Relaxed structures: I4/mmm Na4OI2(001) on F-43m InSb(100)

2 cells of Na4OI2(001) on 2 of InSb(100), with [110] along [001]; the film is strained by +0.3% and +0.3% in the plane and +0.1% along its normal. The learned potential PET-MAD placed the film on the substrate, for up to three pairs of terminations. DFT then relaxed up to 6 Å on each side of the interface, with the rest of the substrate held and the rest of the film rigid, and the same atoms of each slab alone.

The interface (12 I, 14 In, 24 Na, 6 O and 14 Sb atoms), relaxed in r2SCAN+rVV10:
70
Lattice="4.6157 4.6157 0 -4.6157 4.6157 0 0 0 57.6" pbc="T T F"
Sb -0.364 2.307 7.156
In -2.288 6.902 7.181
Sb 0.401 6.923 7.158
In -4.61 4.614 8.853
In 0.002 4.613 8.851
Sb -2.303 4.629 10.51
Sb 2.312 4.602 10.507
In -2.308 2.308 12.123
In 2.308 2.308 12.123
Sb 0 2.308 13.755
Sb 0 6.923 13.755
In 0 0 15.387
In 0 4.616 15.387
Sb -2.308 4.616 17.019
Sb 2.308 4.616 17.019
In -2.308 2.308 18.65
In 2.308 2.308 18.65
Sb 0 2.308 20.282
Sb 0 6.923 20.282
In 0 0 21.914
In 0 4.616 21.914
Sb -2.296 4.611 23.532
Sb 2.296 4.612 23.532
In -2.309 6.919 25.171
In 2.304 6.918 25.172
Sb -0.002 1.915 26.842
Sb -0.003 7.302 26.846
In -0.003 4.608 27.254
I -2.211 4.595 29.882
I 2.221 4.596 29.882
Na 0.008 2.183 30.067
Na 0.006 7.005 30.069
O 0.007 2.262 32.31
Na 0.009 4.593 32.281
Na -2.301 6.896 32.303
O 0.007 6.923 32.311
Na 2.315 6.904 32.302
Na -0.001 9.208 32.361
Na 0.007 2.284 34.565
Na 0.007 6.9 34.565
I -2.301 4.592 34.712
I 2.315 4.592 34.712
I 0.007 2.284 37.783
I 0.007 6.9 37.783
Na -2.301 4.592 37.931
Na 2.315 4.592 37.931
O -2.301 4.592 40.188
Na 0.007 4.592 40.188
O 2.315 4.592 40.188
Na -2.301 6.9 40.188
Na 2.315 6.9 40.188
Na 0.007 9.208 40.188
Na -2.301 4.592 42.445
Na 2.315 4.592 42.445
I 0.007 2.284 42.593
I 0.007 6.9 42.593
I -2.301 4.592 45.664
I 2.315 4.592 45.664
Na 0.007 2.284 45.812
Na 0.007 6.9 45.812
O 0.012 2.286 48.056
Na 0.015 4.597 48.065
Na -2.298 6.897 48.061
O 0.012 6.902 48.056
Na 2.317 6.897 48.061
Na 0.015 9.213 48.065
Na 0.008 2.282 50.292
Na 0.009 6.897 50.292
I -2.305 4.592 50.481
I 2.31 4.592 50.481

The strained slab of I4/mmm Na4OI2(001) alone (12 I, 24 Na and 6 O atoms), relaxed in r2SCAN+rVV10:
42
Lattice="4.6157 4.6157 0 -4.6157 4.6157 0 0 0 33.6" pbc="T T F"
I -2.301 4.588 6.507
I 2.315 4.588 6.507
Na 0.01 2.28 6.7
Na 0.01 6.895 6.7
O 0.011 2.282 8.933
Na 0.009 4.589 8.929
Na -2.296 6.896 8.928
O 0.011 6.897 8.933
Na 2.32 6.896 8.928
Na 0.009 9.205 8.929
Na 0.01 2.28 11.176
Na 0.01 6.895 11.176
I -2.298 4.587 11.324
I 2.317 4.587 11.324
I 0.01 2.28 14.395
I 0.01 6.895 14.395
Na -2.298 4.587 14.543
Na 2.317 4.587 14.543
O -2.298 4.587 16.8
Na 0.01 4.587 16.8
O 2.317 4.587 16.8
Na -2.298 6.895 16.8
Na 2.317 6.895 16.8
Na 0.01 9.203 16.8
Na -2.298 4.587 19.057
Na 2.317 4.587 19.057
I 0.01 2.28 19.204
I 0.01 6.895 19.204
I -2.298 4.587 22.275
I 2.317 4.587 22.275
Na 0.01 2.28 22.423
Na 0.01 6.895 22.423
O 0.015 2.282 24.668
Na 0.018 4.593 24.676
Na -2.296 6.892 24.673
O 0.015 6.897 24.668
Na 2.32 6.892 24.673
Na 0.018 9.208 24.676
Na 0.011 2.277 26.903
Na 0.011 6.893 26.903
I -2.303 4.587 27.093
I 2.313 4.587 27.093

The interface (12 I, 14 In, 24 Na, 6 O and 14 Sb atoms), relaxed in r2SCAN+rVV10:
70
Lattice="4.6157 4.6157 0 -4.6157 4.6157 0 0 0 60.48" pbc="T T F"
Sb 0.006 2.305 6.79
In 0.005 0.554 8.898
In 0.006 4.045 8.902
Sb -2.301 4.619 10.426
Sb 2.311 4.62 10.428
In -2.288 6.929 12.087
In 2.287 6.929 12.085
Sb 0 2.308 13.709
Sb 0 6.923 13.709
In 0 0 15.34
In 0 4.616 15.34
Sb -2.308 4.616 16.972
Sb 2.308 4.616 16.972
In -2.308 2.308 18.604
In 2.308 2.308 18.604
Sb 0 2.308 20.236
Sb 0 6.923 20.236
In 0 0 21.868
In 0 4.616 21.868
Sb -2.308 4.616 23.5
Sb 2.308 4.616 23.5
In 2.302 2.321 25.127
In 2.302 6.91 25.129
Sb -0.004 2.309 26.772
Sb -0.008 6.924 26.771
In -4.033 4.616 28.321
In -0.6 4.617 28.319
Sb -2.315 4.59 30.453
I 0.075 4.555 33.197
I 4.527 4.556 33.195
Na -2.315 6.825 33.299
Na 2.3 6.907 33.301
Na -0.007 2.248 35.564
Na -2.315 4.556 35.575
Na 2.301 4.556 35.564
O -2.315 6.852 35.561
Na -0.007 6.863 35.565
O 2.301 6.876 35.561
Na -2.315 6.864 37.822
Na 2.3 6.864 37.822
I -0.008 4.556 37.969
I -0.008 9.171 37.969
I -2.315 6.864 41.041
I 2.3 6.864 41.041
Na -0.008 4.556 41.188
Na -0.008 9.171 41.188
Na -0.008 2.248 43.445
Na -2.315 4.556 43.445
O -0.008 4.556 43.445
Na 2.3 4.556 43.445
Na -0.008 6.864 43.445
O -0.008 9.171 43.445
Na -0.008 4.556 45.702
Na -0.008 9.171 45.702
I -2.315 6.864 45.85
I 2.3 6.864 45.85
I -0.008 4.556 48.921
I -0.008 9.171 48.921
Na -2.315 6.864 49.069
Na 2.3 6.864 49.069
Na -0.005 2.245 51.318
Na -2.307 4.561 51.322
Na 2.308 4.561 51.322
O -2.31 6.866 51.313
Na -0.005 6.861 51.318
O 2.305 6.866 51.313
Na -2.314 6.861 53.549
Na 2.301 6.861 53.549
I -0.012 4.556 53.738
I -0.012 9.171 53.738
